Relaxed structures from a DFT study of the aqueous equilibrium [Fe(H2O)6]³⁺ + CH3S⁻ ⇌ [Fe(CH3S)(H2O)5]²⁺ + H2O; ligand, in any protonation state: methanethiolate

They can include metastable forms and fragments. Learned potentials proposed many of the starting structures.

A dissolved species (1 C, 1 Fe, 13 H, 5 O and 1 S atoms, charge +2, sextet), relaxed in B3LYP-D4 in a continuum of water:
21
pbc="F F F"
Fe 0.302 -0.056 -0.226
C -2.733 -1.359 0.021
S -1.183 -1.691 -0.863
H -2.541 -1.291 1.101
H -3.154 -0.404 -0.326
H -3.439 -2.175 -0.183
O 1.889 -1.132 -1.11
O -1.052 1.278 0.669
O 0.742 -0.866 1.678
O 0.161 1.142 -1.963
O 1.862 1.405 0.29
H 2.413 -1.688 -0.508
H 2.53 -0.616 -1.629
H -1.014 1.373 1.636
H -1.089 2.178 0.303
H 0.126 -1.468 2.127
H 1.069 -0.252 2.356
H 0.895 1.759 -2.12
H -0.063 0.755 -2.825
H 1.594 2.082 0.933
H 2.685 1.026 0.64

A dissolved species (1 C, 1 Fe, 15 H, 6 O and 1 S atoms, charge +2, sextet), relaxed in B3LYP-D4 in a continuum of water:
24
pbc="F F F"
Fe 0.27 0.053 0.19
C -1.942 -2.434 0.053
S -0.421 -2.012 0.94
H -1.764 -2.393 -1.031
H -2.26 -3.443 0.347
H -2.727 -1.707 0.309
O -0.271 1.227 2.076
O -1.828 0.82 -0.047
O 1.008 1.947 -0.47
O -0.286 -0.346 -1.921
O 1.919 -0.137 1.627
O 2.124 -0.717 -1
H -1.23 1.252 2.223
H 0.003 2.159 2.046
H -2.347 0.461 -0.785
H -1.862 1.785 -0.154
H 1.192 2.027 -1.421
H 0.484 2.73 -0.235
H -0.589 0.433 -2.415
H 0.547 -0.622 -2.342
H 2.814 0.076 1.319
H 1.773 0.386 2.433
H 2.82 -0.048 -1.104
H 2.573 -1.497 -0.636

A dissolved species (1 C, 1 Fe, 11 H, 4 O and 1 S atoms, charge +2, sextet), relaxed in B3LYP-D4 in a continuum of water:
18
pbc="F F F"
Fe -0.365 0.09 -0.248
C 2.306 0.71 1.427
S 1.033 1.67 0.552
H 2.982 1.414 1.931
H 2.868 0.105 0.701
H 1.83 0.047 2.162
O 0.477 -0.237 -2.139
O 0.242 -1.809 0.167
O -1.883 1.094 -1.174
O -1.617 -0.144 1.418
H 0.804 0.517 -2.659
H -2.404 -0.705 1.31
H -1.972 1.069 -2.142
H -0.187 -2.358 0.846
H 0.595 -2.402 -0.519
H -0.022 -0.797 -2.759
H -2.779 1.099 -0.795
H -1.907 0.636 1.921

A dissolved species (1 C, 1 Fe, 13 H, 5 O and 1 S atoms, charge +2, sextet), relaxed in B3LYP-D4 in a continuum of water:
21
pbc="F F F"
Fe -0.102 -0.314 0.057
C 2.67 1.393 0.637
S 1.902 -0.162 1.172
H 2.891 1.343 -0.438
H 3.597 1.543 1.206
H 1.979 2.228 0.819
O 0.25 1.143 -1.416
O -2.06 -0.554 -0.924
O 0.468 -1.758 -1.381
O -1.086 1.171 1.201
O -0.741 -1.885 1.311
H -0.195 2.001 -1.308
H 0.11 0.873 -2.339
H -2.799 -0.775 -0.334
H -2.36 0.21 -1.443
H -0.262 -2.231 -1.815
H 1.148 -2.423 -1.185
H -0.883 1.292 2.143
H -2.053 1.215 1.12
H -1.136 -2.659 0.875
H -1.338 -1.651 2.043

A dissolved species (1 C, 1 Fe, 11 H, 4 O and 1 S atoms, charge +2, sextet), relaxed in B3LYP-D4 in a continuum of water:
18
pbc="F F F"
Fe -0.103 -0.432 0.059
C -0.039 2.402 -1.455
S -0.739 0.75 -1.756
H -0.336 3.057 -2.285
H 1.057 2.331 -1.405
H -0.423 2.798 -0.505
O 1.046 0.646 1.347
O 1.722 -1.216 -0.618
O -1.681 0.021 1.363
O -0.902 -2.296 -0.162
H 0.713 0.945 2.21
H 2.003 0.493 1.432
H 1.785 -1.582 -1.517
H 2.165 -1.856 -0.035
H -2.593 0.046 1.03
H -1.714 -0.459 2.209
H -1.634 -2.587 0.409
H -0.327 -3.065 -0.321

A dissolved species (1 C, 1 Fe, 13 H, 5 O and 1 S atoms, charge +2, sextet), relaxed in B3LYP-D4 in a continuum of water:
21
pbc="F F F"
Fe -0.162 -0.278 0.1
C -0.915 2.936 -0.166
S -1.573 1.452 0.647
H 0.141 3.073 0.108
H -1.502 3.805 0.156
H -0.987 2.817 -1.256
O -1.046 -1.506 1.568
O 0.873 0.645 -1.478
O 1.114 -2.025 -0.31
O -1.374 -1.199 -1.367
O 1.418 0.32 1.376
H 1.241 0.769 2.219
H 1.791 0.917 -1.312
H 1.413 -2.517 0.473
H -1.22 -2.429 1.318
H -1.167 -2.128 -1.565
H 2.11 -0.338 1.555
H 0.869 0.191 -2.337
H 1.918 -1.835 -0.82
H -0.599 -1.537 2.432
H -2.342 -1.132 -1.341

A dissolved species (1 C, 1 Fe, 11 H, 4 O and 1 S atoms, charge +2, sextet), relaxed in B3LYP-D4 in a continuum of water:
18
pbc="F F F"
Fe -0.136 -0.282 0.397
C 2.017 0.807 -1.718
S 2.003 -0.355 -0.318
H 1.765 1.816 -1.36
H 1.277 0.491 -2.466
H 3.023 0.804 -2.157
O -1.004 -1.611 -0.973
O -1.196 1.157 -0.579
O 0.038 1.058 2.003
O -0.362 -1.716 1.827
H -0.565 -2.459 -1.157
H -1.948 -1.814 -0.856
H -1.822 0.94 -1.29
H -1.542 1.932 -0.104
H 0.598 1.846 1.9
H -0.79 1.365 2.411
H -0.924 -2.494 1.669
H -0.431 -1.486 2.77

A dissolved species (1 C, 1 Fe, 13 H, 5 O and 1 S atoms, charge +2, sextet), relaxed in B3LYP-D4 in a continuum of water:
21
pbc="F F F"
Fe -0.282 -0.095 0.222
C 0.731 -1.051 -2.788
S -0.708 -1.273 -1.703
H 0.902 0.02 -2.962
H 1.622 -1.481 -2.31
H 0.535 -1.559 -3.742
O -0.01 1.004 2.113
O -0.816 1.795 -0.562
O -2.232 -0.463 0.93
O 0.357 -1.716 1.423
O 1.731 0.378 -0.133
H 0.661 1.706 2.087
H -0.812 1.425 2.466
H -0.984 2.512 0.073
H -1.49 1.878 -1.257
H -2.3 -0.866 1.812
H -2.858 0.281 0.919
H 0.844 -1.48 2.23
H 0.82 -2.477 1.035
H 1.929 1.282 -0.432
H 2.361 0.18 0.581

A dissolved species (1 C, 1 Fe, 13 H, 5 O and 1 S atoms, charge +2, sextet), relaxed in B3LYP-D4 in a continuum of water:
21
pbc="F F F"
Fe -0.208 -0.066 -0.218
C 0.111 2.154 2.236
S -0.965 1.848 0.806
H 0.039 1.309 2.936
H 1.154 2.252 1.903
H -0.214 3.079 2.731
O -1.427 -1.43 0.842
O 1.226 0.863 -1.467
O 1.35 -0.542 1.103
O 0.4 -1.91 -1.266
O -1.68 0.099 -1.715
H 2.253 -0.512 0.747
H 1.343 -2.135 -1.2
H -1.521 -2.312 0.444
H 1.541 0.352 -2.231
H -2.299 -0.646 -1.806
H 0.192 -1.935 -2.214
H 1.271 -1.38 1.588
H -2.306 -1.177 1.168
H -1.373 0.311 -2.613
H 1.116 1.778 -1.774

A dissolved species with 12 outer waters (1 C, 1 Fe, 37 H, 17 O and 1 S atoms, charge +2, sextet), relaxed in B3LYP-D4 in a continuum of water:
57
pbc="F F F"
Fe 0.142 -0.104 0.332
C 3.313 0.442 1.237
S 1.851 -0.438 1.875
H 3.579 0.058 0.243
H 4.148 0.276 1.931
H 3.103 1.517 1.162
O 1.112 1.269 -0.849
O -1.552 0.117 -1.127
O 0.787 -1.579 -0.979
O -0.746 1.477 1.343
O -1.09 -1.421 1.38
H 0.753 2.193 -0.904
H 1.331 1.008 -1.783
H -2.374 -0.279 -0.752
H -1.8 1.059 -1.321
H 0.362 -1.648 -1.863
H 1.12 -2.475 -0.707
H -0.538 1.58 2.303
H -1.729 1.632 1.237
H -0.943 -2.41 1.273
H -1.181 -1.238 2.364
O -0.197 1.652 4.01
H -0.618 2.368 4.512
H 0.746 1.699 4.233
O -3.355 1.917 0.957
H -3.194 2.288 0.062
H -3.65 0.997 0.792
O 1.516 0.723 -3.455
H 2.35 0.316 -3.735
H 0.815 0.042 -3.599
O 1.639 -3.986 -0.174
H 2.328 -3.882 0.533
H 1.986 -4.624 -0.816
O 0.98 3.408 -3.918
H 1.219 2.454 -3.854
H 1.791 3.855 -4.207
O -2.341 2.682 -1.517
H -2.766 2.926 -2.353
H -1.497 3.197 -1.472
O -0.759 -4.028 1.13
H 0.075 -4.15 0.616
H -1.458 -4.416 0.582
O 0.147 3.727 -1.374
H 0.432 4.541 -0.932
H 0.5 3.763 -2.304
O -0.517 -1.083 -3.325
H -1.118 -0.638 -2.681
H -1.073 -1.585 -3.939
O -3.616 -0.828 0.404
H -4.261 -1.536 0.257
H -2.864 -1.226 0.896
O 3.255 -3.441 1.927
H 4.197 -3.305 1.738
H 2.892 -2.539 2.047
O -1.377 -0.859 3.946
H -0.915 -1.475 4.534
H -0.939 0.012 4.085
